Relaxed structures from a DFT study of these cases:
- the reaction MeSH → CH3S* + H* (by C-H scission; MeSH = methanethiol) on bare Cu(111)
- the reaction MeSH → SMe* + H* (by S-H scission; MeSH = methanethiol) on bare Cu(111)
- methanethiol adsorbed on bare Cu(111)

They can include metastable forms and reference structures, such as a clean host or a free molecule. Learned potentials proposed many of the starting structures, and made any amorphous part.

A slab (CCu64H4S), relaxed in r2SCAN+rVV10 with the first 32 atoms held:
70
Lattice="10.07 0 0 -5.035 8.7209 0 0 0 25" pbc="T T F"
Cu 0 1.454 6
Cu 2.518 1.454 6
Cu 5.035 1.454 6
Cu 7.552 1.454 6
Cu -1.259 3.634 6
Cu 1.259 3.634 6
Cu 3.776 3.634 6
Cu 6.294 3.634 6
Cu -2.518 5.814 6
Cu 0 5.814 6
Cu 2.518 5.814 6
Cu 5.035 5.814 6
Cu -3.776 7.994 6
Cu -1.259 7.994 6
Cu 1.259 7.994 6
Cu 3.776 7.994 6
Cu 1.259 0.727 8.056
Cu 3.776 0.727 8.056
Cu 6.294 0.727 8.056
Cu 8.811 0.727 8.056
Cu 0 2.907 8.056
Cu 2.518 2.907 8.056
Cu 5.035 2.907 8.056
Cu 7.552 2.907 8.056
Cu -1.259 5.087 8.056
Cu 1.259 5.087 8.056
Cu 3.776 5.087 8.056
Cu 6.294 5.087 8.056
Cu -2.518 7.267 8.056
Cu 0 7.267 8.056
Cu 2.518 7.267 8.056
Cu 5.035 7.267 8.056
Cu 2.509 0.004 10.096
Cu 5.028 0.004 10.096
Cu 7.545 0.002 10.093
Cu 10.06 0.003 10.09
Cu -1.267 2.2 10.125
Cu 1.251 2.184 10.093
Cu 3.768 2.184 10.097
Cu 6.285 2.184 10.094
Cu -2.512 4.356 10.124
Cu -0.02 4.356 10.12
Cu 2.512 4.367 10.09
Cu 5.025 4.366 10.089
Cu -1.266 6.545 10.091
Cu 1.254 6.545 10.091
Cu 3.769 6.545 10.093
Cu 6.282 6.546 10.087
Cu 0.007 1.439 12.116
Cu 7.526 1.44 12.119
Cu 2.513 1.455 12.136
Cu 5.021 1.456 12.134
Cu 1.275 3.635 12.11
Cu 3.767 3.64 12.137
Cu 6.261 3.635 12.116
Cu -2.538 5.842 12.106
Cu -0.001 5.841 12.114
Cu 2.51 5.82 12.13
Cu 5.023 5.82 12.126
Cu -3.787 7.997 12.134
Cu -1.269 8.002 12.133
Cu 1.248 7.998 12.138
Cu 3.766 7.996 12.128
Cu -1.269 3.642 12.259
S -1.151 3.523 14.587
H 0.065 4.059 14.82
H -1.89 5.816 14.85
H 6.889 4.621 15.085
C -2.144 4.862 15.312
H -1.992 4.885 16.389

A slab (CCu64H4S), relaxed in r2SCAN+rVV10 with the first 32 atoms held:
70
Lattice="10.07 0 0 -5.035 8.7209 0 0 0 25" pbc="T T F"
Cu 0 1.454 6
Cu 2.518 1.454 6
Cu 5.035 1.454 6
Cu 7.552 1.454 6
Cu -1.259 3.634 6
Cu 1.259 3.634 6
Cu 3.776 3.634 6
Cu 6.294 3.634 6
Cu -2.518 5.814 6
Cu 0 5.814 6
Cu 2.518 5.814 6
Cu 5.035 5.814 6
Cu -3.776 7.994 6
Cu -1.259 7.994 6
Cu 1.259 7.994 6
Cu 3.776 7.994 6
Cu 1.259 0.727 8.056
Cu 3.776 0.727 8.056
Cu 6.294 0.727 8.056
Cu 8.811 0.727 8.056
Cu 0 2.907 8.056
Cu 2.518 2.907 8.056
Cu 5.035 2.907 8.056
Cu 7.552 2.907 8.056
Cu -1.259 5.087 8.056
Cu 1.259 5.087 8.056
Cu 3.776 5.087 8.056
Cu 6.294 5.087 8.056
Cu -2.518 7.267 8.056
Cu 0 7.267 8.056
Cu 2.518 7.267 8.056
Cu 5.035 7.267 8.056
Cu 2.508 0.002 10.094
Cu 5.027 0.004 10.1
Cu 7.546 0.004 10.1
Cu 10.063 0.001 10.092
Cu 1.251 2.2 10.127
Cu 3.767 2.185 10.101
Cu 6.286 2.185 10.1
Cu 8.804 2.185 10.096
Cu 0.006 4.356 10.124
Cu 2.496 4.355 10.127
Cu 5.029 4.367 10.094
Cu 7.544 4.367 10.095
Cu -1.27 6.546 10.091
Cu 1.252 6.545 10.094
Cu 3.772 6.546 10.093
Cu 6.286 6.544 10.099
Cu -0.026 1.436 12.116
Cu 2.521 1.437 12.124
Cu 5.03 1.456 12.139
Cu 7.539 1.456 12.141
Cu -1.292 3.636 12.121
Cu 3.792 3.64 12.123
Cu 6.286 3.64 12.142
Cu -2.527 5.82 12.137
Cu -0.02 5.844 12.11
Cu 2.518 5.84 12.116
Cu 5.027 5.821 12.137
Cu -3.787 7.996 12.136
Cu -1.269 7.999 12.141
Cu 1.25 8.005 12.137
Cu 3.767 7.998 12.142
Cu 1.246 3.641 12.265
S 1.268 3.471 14.586
H 0.02 3.022 14.831
H 0.235 5.649 14.859
H 1.993 5.658 15.108
C 1.069 5.123 15.323
H 0.932 5.023 16.398

A slab (CCu64H4S), relaxed in r2SCAN+rVV10 with the first 32 atoms held:
70
Lattice="10.07 0 0 -5.035 8.7209 0 0 0 25" pbc="T T F"
Cu 0 1.454 6
Cu 2.518 1.454 6
Cu 5.035 1.454 6
Cu 7.552 1.454 6
Cu -1.259 3.634 6
Cu 1.259 3.634 6
Cu 3.776 3.634 6
Cu 6.294 3.634 6
Cu -2.518 5.814 6
Cu 0 5.814 6
Cu 2.518 5.814 6
Cu 5.035 5.814 6
Cu -3.776 7.994 6
Cu -1.259 7.994 6
Cu 1.259 7.994 6
Cu 3.776 7.994 6
Cu 1.259 0.727 8.056
Cu 3.776 0.727 8.056
Cu 6.294 0.727 8.056
Cu 8.811 0.727 8.056
Cu 0 2.907 8.056
Cu 2.518 2.907 8.056
Cu 5.035 2.907 8.056
Cu 7.552 2.907 8.056
Cu -1.259 5.087 8.056
Cu 1.259 5.087 8.056
Cu 3.776 5.087 8.056
Cu 6.294 5.087 8.056
Cu -2.518 7.267 8.056
Cu 0 7.267 8.056
Cu 2.518 7.267 8.056
Cu 5.035 7.267 8.056
Cu 2.508 0.005 10.094
Cu 5.031 0.005 10.091
Cu 7.544 0.004 10.098
Cu 10.058 0.005 10.092
Cu 1.25 2.185 10.1
Cu 3.769 2.185 10.099
Cu 6.287 2.183 10.095
Cu 8.802 2.181 10.092
Cu -2.526 4.38 10.128
Cu -0.009 4.365 10.097
Cu 2.509 4.366 10.1
Cu 5.027 4.366 10.1
Cu -3.771 6.536 10.128
Cu -1.28 6.537 10.123
Cu 1.251 6.547 10.094
Cu 3.766 6.547 10.095
Cu -0.01 1.457 12.141
Cu 2.507 1.464 12.137
Cu 5.025 1.458 12.141
Cu 7.543 1.455 12.136
Cu -1.252 3.616 12.116
Cu 1.252 3.637 12.141
Cu 3.761 3.637 12.138
Cu 6.27 3.619 12.123
Cu 0.013 5.817 12.119
Cu 2.505 5.821 12.142
Cu 5 5.82 12.125
Cu -3.798 8.021 12.114
Cu -1.259 8.024 12.109
Cu 1.249 8 12.137
Cu 3.765 8.001 12.137
Cu -2.525 5.823 12.266
S -2.489 5.664 14.59
H -1.174 5.469 14.82
H -1.872 7.992 14.868
H -3.608 7.689 15.065
C -2.611 7.328 15.314
H -2.493 7.262 16.393

A slab (CCu64H4S), relaxed in r2SCAN+rVV10 with the first 32 atoms held:
70
Lattice="10.07 0 0 -5.035 8.7209 0 0 0 25" pbc="T T F"
Cu 0 1.454 6
Cu 2.518 1.454 6
Cu 5.035 1.454 6
Cu 7.552 1.454 6
Cu -1.259 3.634 6
Cu 1.259 3.634 6
Cu 3.776 3.634 6
Cu 6.294 3.634 6
Cu -2.518 5.814 6
Cu 0 5.814 6
Cu 2.518 5.814 6
Cu 5.035 5.814 6
Cu -3.776 7.994 6
Cu -1.259 7.994 6
Cu 1.259 7.994 6
Cu 3.776 7.994 6
Cu 1.259 0.727 8.056
Cu 3.776 0.727 8.056
Cu 6.294 0.727 8.056
Cu 8.811 0.727 8.056
Cu 0 2.907 8.056
Cu 2.518 2.907 8.056
Cu 5.035 2.907 8.056
Cu 7.552 2.907 8.056
Cu -1.259 5.087 8.056
Cu 1.259 5.087 8.056
Cu 3.776 5.087 8.056
Cu 6.294 5.087 8.056
Cu -2.518 7.267 8.056
Cu 0 7.267 8.056
Cu 2.518 7.267 8.056
Cu 5.035 7.267 8.056
Cu 2.509 0.006 10.096
Cu 10.063 0.007 10.092
Cu 1.251 2.185 10.097
Cu 3.766 2.185 10.095
Cu 6.284 2.185 10.094
Cu 8.807 2.185 10.091
Cu -0.007 4.362 10.093
Cu 2.508 4.362 10.094
Cu 5.027 4.365 10.1
Cu 7.545 4.364 10.1
Cu -1.267 6.546 10.098
Cu 3.768 6.545 10.096
Cu 6.286 6.545 10.1
Cu 1.25 6.56 10.125
Cu 0.006 8.717 10.129
Cu 2.496 8.716 10.125
Cu -0.008 1.46 12.132
Cu 2.506 1.461 12.136
Cu 5.018 1.483 12.122
Cu 7.55 1.482 12.111
Cu -1.268 3.638 12.14
Cu 1.249 3.637 12.137
Cu 3.765 3.64 12.143
Cu 6.284 3.644 12.139
Cu -2.532 5.816 12.138
Cu -0.025 5.798 12.118
Cu 2.523 5.799 12.118
Cu 5.029 5.817 12.141
Cu -3.787 8.001 12.142
Cu -1.293 7.997 12.123
Cu 3.793 7.996 12.117
Cu 1.254 8 12.266
S 1.156 7.855 14.586
H 1.963 6.803 14.832
H 8.242 0.391 14.886
H 6.773 1.368 15.083
C 7.246 0.417 15.327
H 7.28 0.279 16.406

A slab (CCu64H4S), relaxed in r2SCAN+rVV10 with the first 32 atoms held:
70
Lattice="10.07 0 0 -5.035 8.7209 0 0 0 25" pbc="T T F"
Cu 0 1.454 6
Cu 2.518 1.454 6
Cu 5.035 1.454 6
Cu 7.552 1.454 6
Cu -1.259 3.634 6
Cu 1.259 3.634 6
Cu 3.776 3.634 6
Cu 6.294 3.634 6
Cu -2.518 5.814 6
Cu 0 5.814 6
Cu 2.518 5.814 6
Cu 5.035 5.814 6
Cu -3.776 7.994 6
Cu -1.259 7.994 6
Cu 1.259 7.994 6
Cu 3.776 7.994 6
Cu 1.259 0.727 8.056
Cu 3.776 0.727 8.056
Cu 6.294 0.727 8.056
Cu 8.811 0.727 8.056
Cu 0 2.907 8.056
Cu 2.518 2.907 8.056
Cu 5.035 2.907 8.056
Cu 7.552 2.907 8.056
Cu -1.259 5.087 8.056
Cu 1.259 5.087 8.056
Cu 3.776 5.087 8.056
Cu 6.294 5.087 8.056
Cu -2.518 7.267 8.056
Cu 0 7.267 8.056
Cu 2.518 7.267 8.056
Cu 5.035 7.267 8.056
Cu 2.51 0.004 10.096
Cu 5.03 0.004 10.093
Cu 7.545 0.005 10.097
Cu 10.059 0.005 10.093
Cu 1.251 2.185 10.101
Cu 3.769 2.184 10.1
Cu 6.287 2.181 10.092
Cu 8.803 2.182 10.093
Cu -2.524 4.382 10.127
Cu -0.008 4.365 10.098
Cu 2.509 4.365 10.1
Cu 5.027 4.366 10.095
Cu -3.771 6.538 10.123
Cu -1.28 6.538 10.128
Cu 1.252 6.547 10.096
Cu 3.767 6.548 10.094
Cu -0.011 1.458 12.142
Cu 2.508 1.464 12.141
Cu 5.027 1.459 12.14
Cu 7.543 1.457 12.134
Cu -1.254 3.62 12.121
Cu 1.254 3.636 12.14
Cu 3.763 3.637 12.139
Cu 6.27 3.62 12.112
Cu 0.016 5.814 12.123
Cu 2.51 5.821 12.143
Cu 5 5.816 12.118
Cu -3.796 8.024 12.115
Cu -1.26 8.025 12.119
Cu 1.252 8.002 12.134
Cu 3.766 8.001 12.137
Cu -2.532 5.818 12.265
S -2.441 5.979 14.586
H -3.45 6.838 14.837
H 5.887 4.321 14.893
H 7.529 3.672 15.084
C 6.869 4.503 15.33
H 6.812 4.632 16.409

A slab (CCu64H4S), relaxed in r2SCAN+rVV10 with the first 32 atoms held:
70
Lattice="10.07 0 0 -5.035 8.7209 0 0 0 25" pbc="T T F"
Cu 0 1.454 6
Cu 2.518 1.454 6
Cu 5.035 1.454 6
Cu 7.552 1.454 6
Cu -1.259 3.634 6
Cu 1.259 3.634 6
Cu 3.776 3.634 6
Cu 6.294 3.634 6
Cu -2.518 5.814 6
Cu 0 5.814 6
Cu 2.518 5.814 6
Cu 5.035 5.814 6
Cu -3.776 7.994 6
Cu -1.259 7.994 6
Cu 1.259 7.994 6
Cu 3.776 7.994 6
Cu 1.259 0.727 8.056
Cu 3.776 0.727 8.056
Cu 6.294 0.727 8.056
Cu 8.811 0.727 8.056
Cu 0 2.907 8.056
Cu 2.518 2.907 8.056
Cu 5.035 2.907 8.056
Cu 7.552 2.907 8.056
Cu -1.259 5.087 8.056
Cu 1.259 5.087 8.056
Cu 3.776 5.087 8.056
Cu 6.294 5.087 8.056
Cu -2.518 7.267 8.056
Cu 0 7.267 8.056
Cu 2.518 7.267 8.056
Cu 5.035 7.267 8.056
Cu -0.005 0.008 10.091
Cu 2.51 0.007 10.096
Cu 1.251 2.185 10.097
Cu 3.767 2.184 10.096
Cu 6.285 2.185 10.096
Cu 8.807 2.186 10.093
Cu -0.007 4.362 10.093
Cu 2.508 4.363 10.095
Cu 5.027 4.365 10.101
Cu 7.545 4.365 10.101
Cu -1.267 6.546 10.097
Cu 3.768 6.544 10.095
Cu 6.286 6.545 10.101
Cu 1.251 6.56 10.123
Cu 0.005 8.718 10.129
Cu 2.495 8.717 10.125
Cu -0.008 1.461 12.134
Cu 2.506 1.46 12.136
Cu 5.019 1.485 12.123
Cu 7.55 1.482 12.116
Cu -1.267 3.638 12.142
Cu 1.248 3.638 12.137
Cu 3.765 3.641 12.143
Cu 6.284 3.644 12.141
Cu -2.533 5.817 12.141
Cu -0.027 5.799 12.114
Cu 2.523 5.801 12.12
Cu 5.028 5.818 12.141
Cu -3.787 8.001 12.141
Cu -1.294 7.994 12.124
Cu 3.793 7.997 12.109
Cu 1.254 7.999 12.264
S 1.117 7.945 14.587
H 1.252 6.626 14.832
H 3.529 7.937 14.842
H 7.83 0.816 15.071
C 2.703 8.477 15.304
H 2.68 8.328 16.382

A slab (CCu64H4S), relaxed in r2SCAN+rVV10 with the first 32 atoms held:
70
Lattice="10.07 0 0 -5.035 8.7209 0 0 0 25" pbc="T T F"
Cu 0 1.454 6
Cu 2.518 1.454 6
Cu 5.035 1.454 6
Cu 7.552 1.454 6
Cu -1.259 3.634 6
Cu 1.259 3.634 6
Cu 3.776 3.634 6
Cu 6.294 3.634 6
Cu -2.518 5.814 6
Cu 0 5.814 6
Cu 2.518 5.814 6
Cu 5.035 5.814 6
Cu -3.776 7.994 6
Cu -1.259 7.994 6
Cu 1.259 7.994 6
Cu 3.776 7.994 6
Cu 1.259 0.727 8.056
Cu 3.776 0.727 8.056
Cu 6.294 0.727 8.056
Cu 8.811 0.727 8.056
Cu 0 2.907 8.056
Cu 2.518 2.907 8.056
Cu 5.035 2.907 8.056
Cu 7.552 2.907 8.056
Cu -1.259 5.087 8.056
Cu 1.259 5.087 8.056
Cu 3.776 5.087 8.056
Cu 6.294 5.087 8.056
Cu -2.518 7.267 8.056
Cu 0 7.267 8.056
Cu 2.518 7.267 8.056
Cu 5.035 7.267 8.056
Cu -0.006 0.023 10.122
Cu 5.026 0.021 10.114
Cu 7.549 0.002 10.095
Cu -1.262 2.188 10.118
Cu 1.242 2.178 10.102
Cu 3.769 2.183 10.081
Cu 6.292 2.186 10.091
Cu 2.525 4.35 10.11
Cu 7.546 4.346 10.14
Cu -0.019 4.362 10.099
Cu 5.031 4.366 10.082
Cu -1.267 6.542 10.089
Cu 1.251 6.541 10.082
Cu 3.77 6.542 10.088
Cu 6.287 6.542 10.085
Cu -2.524 8.72 10.093
Cu 2.514 1.439 12.105
Cu 7.518 1.419 12.106
Cu 1.273 3.651 12.104
Cu -2.533 5.837 12.124
Cu -0.006 5.84 12.113
Cu 2.506 5.815 12.121
Cu 5.026 5.833 12.114
Cu -3.773 7.984 12.128
Cu -1.266 7.998 12.129
Cu 1.244 7.989 12.123
Cu 3.758 7.97 12.119
Cu 0.021 1.423 12.218
Cu 5.018 1.456 12.177
Cu 3.767 3.636 12.178
Cu 6.258 3.643 12.17
Cu -1.283 3.686 12.212
H 5.017 2.902 13.118
S -0.881 2.417 14.018
H 1.036 3.814 14.631
C 0.384 3.115 15.156
H 0.97 2.292 15.559
H -0.146 3.632 15.954

A slab (CCu64H4S), relaxed in r2SCAN+rVV10 with the first 32 atoms held:
70
Lattice="10.07 0 0 -5.035 8.7209 0 0 0 25" pbc="T T F"
Cu 0 1.454 6
Cu 2.518 1.454 6
Cu 5.035 1.454 6
Cu 7.552 1.454 6
Cu -1.259 3.634 6
Cu 1.259 3.634 6
Cu 3.776 3.634 6
Cu 6.294 3.634 6
Cu -2.518 5.814 6
Cu 0 5.814 6
Cu 2.518 5.814 6
Cu 5.035 5.814 6
Cu -3.776 7.994 6
Cu -1.259 7.994 6
Cu 1.259 7.994 6
Cu 3.776 7.994 6
Cu 1.259 0.727 8.056
Cu 3.776 0.727 8.056
Cu 6.294 0.727 8.056
Cu 8.811 0.727 8.056
Cu 0 2.907 8.056
Cu 2.518 2.907 8.056
Cu 5.035 2.907 8.056
Cu 7.552 2.907 8.056
Cu -1.259 5.087 8.056
Cu 1.259 5.087 8.056
Cu 3.776 5.087 8.056
Cu 6.294 5.087 8.056
Cu -2.518 7.267 8.056
Cu 0 7.267 8.056
Cu 2.518 7.267 8.056
Cu 5.035 7.267 8.056
Cu 5.024 0.005 10.089
Cu 7.547 0.003 10.09
Cu -1.264 2.196 10.101
Cu 1.252 2.195 10.11
Cu 3.765 2.186 10.092
Cu 6.29 2.2 10.11
Cu -2.522 4.367 10.065
Cu 2.49 4.365 10.133
Cu 5.042 4.362 10.107
Cu -1.248 6.526 10.143
Cu 1.249 6.546 10.087
Cu 3.753 6.535 10.108
Cu 6.298 6.532 10.104
Cu -2.526 8.719 10.088
Cu 5.034 8.718 10.08
Cu -0.005 4.373 10.154
Cu -0.025 1.422 12.108
Cu 2.523 1.428 12.121
Cu 7.54 1.439 12.13
Cu 5.025 1.471 12.132
Cu -1.311 3.622 12.146
Cu 3.785 3.633 12.116
Cu 5.002 5.828 12.125
Cu -3.783 7.987 12.126
Cu -1.281 8.017 12.126
Cu 3.777 8.008 12.121
Cu 1.247 8.051 12.107
Cu 1.245 3.55 12.216
Cu 6.285 3.647 12.192
Cu -2.528 5.811 12.177
Cu 0.048 5.891 12.231
Cu 2.5 5.851 12.164
H -2.502 4.368 13.142
C 1.039 5.777 14.023
H 2.06 6.072 14.304
H -0.384 3.898 14.543
S 0.964 4.009 14.478
H 0.377 6.349 14.677
